Relaxed structures: Al0.125Ga0.875As0.5625Sb0.4375/In0.75Al0.25P on InP(001)

Each layer is strained to the substrate's lattice, and an alloy is one quasirandom cell.

A superlattice of the two layers (Al9As15Ga20In19P24Sb9), relaxed in r2SCAN:
96
Lattice="8.3226 0 0 0 8.3226 0 0 0 34.4358" pbc="T T T"
Al 0.091 8.304 0.724
Ga 4.082 0.004 0.822
Ga 0.009 4.193 0.859
Ga 4.157 4.164 0.895
As 2.066 4.175 2.235
As 2.051 8.307 2.206
As 6.262 4.185 2.268
Sb 6.27 8.307 2.255
Ga 2.013 2.078 3.556
Ga 2.073 6.241 3.617
Ga 6.342 2.174 3.686
Al 6.246 6.147 3.768
As 0.065 2.096 5.06
Sb 4.127 2.092 5.106
As 0.052 6.227 5.059
As 4.106 6.225 5.062
Ga 0.108 4.166 6.445
Ga 0.09 8.318 6.428
Ga 4.061 8.202 6.536
Ga 4.044 4.277 6.555
As 2.042 8.289 7.949
As 2.04 4.196 7.955
Sb 6.27 4.199 7.966
Sb 6.271 8.282 7.964
Ga 2.072 2.095 9.279
Ga 1.987 6.227 9.387
Ga 6.24 2.076 9.474
Ga 6.366 6.243 9.587
Sb 0.057 2.083 10.949
Sb 4.098 2.092 10.948
As 0.074 6.231 10.956
Sb 4.119 6.231 10.952
Ga 0.034 4.259 12.442
Al 0.125 8.201 12.416
Ga 4.033 8.321 12.5
Ga 4.138 4.163 12.554
As 2.045 4.183 13.896
As 6.283 4.2 13.853
As 2.053 8.278 13.948
Sb 6.252 8.289 13.892
Ga 1.985 2.094 15.244
Ga 6.347 2.191 15.279
Al 6.224 6.121 15.405
Ga 2.087 6.2 15.351
As 0.014 2.1 16.707
Sb 4.152 2.193 16.722
As 0.006 6.218 16.699
As 4.145 6.105 16.762
In 0.025 4.171 18.316
In 4.162 8.238 18.277
In 0 8.31 18.276
Al 4.135 4.247 18.364
P 2.186 4.193 19.726
P 6.136 4.185 19.67
P 6.232 8.305 19.741
P 2.092 8.296 19.753
In 2.146 2.085 21.18
In 6.174 2.097 21.162
In 6.197 6.23 21.211
In 2.127 6.242 21.265
P 8.315 2.089 22.538
P 8.301 6.239 22.629
P 4.166 2.079 22.754
P 4.19 6.248 22.809
Al 4.179 0.025 24.045
In 8.293 0.035 24.043
Al 4.179 4.141 24.032
In 8.296 4.132 24.034
P 2.184 4.159 25.326
P 2.192 0.007 25.356
P 6.118 0.11 25.449
P 6.129 4.056 25.42
In 2.14 2.099 26.814
Al 6.182 2.099 26.808
In 2.144 6.227 26.808
In 6.181 6.231 26.801
P 8.216 2.08 28.085
P 8.321 6.251 28.177
P 4.271 2.181 28.26
P 4.168 6.149 28.358
In 8.301 0.028 29.62
Al 4.191 4.14 29.649
In 8.289 4.141 29.6
In 4.182 0.03 29.674
P 2.173 4.134 30.938
P 6.145 4.154 31.029
P 2.067 0.025 31.088
P 6.256 0.01 31.136
In 2.093 2.136 32.521
In 2.111 6.189 32.462
In 6.218 6.216 32.541
In 6.231 2.11 32.57
P 0.021 2.125 34.017
P 4.142 2.104 34.044
P 0.029 6.205 33.956
P 4.138 6.224 34.027
